Relaxed structures: AlAs/In0.125Ga0.875As on In0.125Ga0.875As(001)

Each layer is strained to the substrate's lattice, and an alloy is one quasirandom cell.

A superlattice of the two layers (Al24As48Ga20In4), relaxed in r2SCAN:
96
Lattice="8.0681 0 0 0 8.0681 0 0 0 34.0047" pbc="T T T"
Al 0.02 4.053 0.717
Al 0.02 8.046 0.709
Al 4.016 8.044 0.722
Al 4.015 4.052 0.763
As 6.063 4.036 2.116
As 2.014 8.043 2.142
As 6.055 8.063 2.1
As 2.006 4.056 2.159
Al 2.013 2.012 3.524
Al 6.055 2.012 3.513
Al 6.055 6.053 3.521
Al 2.013 6.053 3.566
As 4.037 2.015 4.921
As 8.065 2.014 4.926
As 4.045 6.051 4.938
As 8.057 6.052 4.944
Al 4.038 0.003 6.333
Al 8.064 0.003 6.333
Al 4.037 4.03 6.334
Al 8.064 4.029 6.335
As 2.015 0 7.729
As 6.053 0.001 7.735
As 2.016 4.033 7.735
As 6.051 4.031 7.741
Al 2.013 2.013 9.135
Al 6.054 2.013 9.136
Al 2.013 6.054 9.136
Al 6.054 6.054 9.137
As 4.035 2.005 10.526
As 8.065 2.014 10.544
As 4.034 6.062 10.532
As 8.067 6.054 10.549
Al 4.036 0.004 11.95
Al 4.036 4.03 11.904
Al 8.063 4.03 11.946
Al 8.064 0.004 11.957
As 2.04 4.023 13.31
As 6.026 4.031 13.328
As 2.019 0.012 13.354
As 6.046 0.004 13.371
Al 2.035 6.033 14.708
Al 6.028 6.033 14.748
Al 2.036 2.038 14.753
Al 6.029 2.037 14.761
As 0.002 2.116 16.107
As 0.019 5.958 16.063
As 4.029 2.018 16.201
As 4.008 6.051 16.158
Ga 0.023 4.058 17.586
Ga 4.015 4.055 17.597
Ga 4.01 8.048 17.598
In 0.025 8.052 17.583
As 2.017 4.038 19.047
As 6.056 4.13 18.953
As 5.961 7.972 19.033
As 2.106 0.002 19.128
Ga 2.036 2.035 20.498
In 6.041 2.037 20.479
Ga 2.032 6.038 20.494
Ga 6.037 6.033 20.484
As 4.036 6.036 21.914
As 8.067 6.051 21.892
As 0.09 2.017 21.97
As 3.95 2.026 21.993
Ga 0.016 4.049 23.335
Ga 4.021 4.047 23.338
Ga 0.015 8.053 23.337
Ga 4.02 8.05 23.341
As 6.052 0 24.738
As 2.03 4.048 24.739
As 6.039 4.034 24.715
As 2.017 8.056 24.761
Ga 2.032 2.032 26.141
Ga 6.036 2.032 26.138
Ga 2.03 6.038 26.139
Ga 6.034 6.037 26.135
As 0 2.106 27.506
As 0.009 5.967 27.484
As 4.034 2.015 27.583
As 4.02 6.053 27.562
Ga 4.021 4.048 28.981
Ga 0.018 4.051 28.978
In 0.02 8.058 28.998
Ga 4.017 8.054 28.991
As 6.053 4.121 30.348
As 2.021 4.034 30.428
As 5.954 7.978 30.443
As 2.114 0.004 30.523
Ga 2.041 2.04 31.888
In 6.034 2.042 31.893
Ga 2.037 6.032 31.879
Ga 6.031 6.026 31.876
As 0.001 6.046 33.274
As 4.034 6.025 33.317
As 0.099 2.019 33.368
As 3.939 2.036 33.413
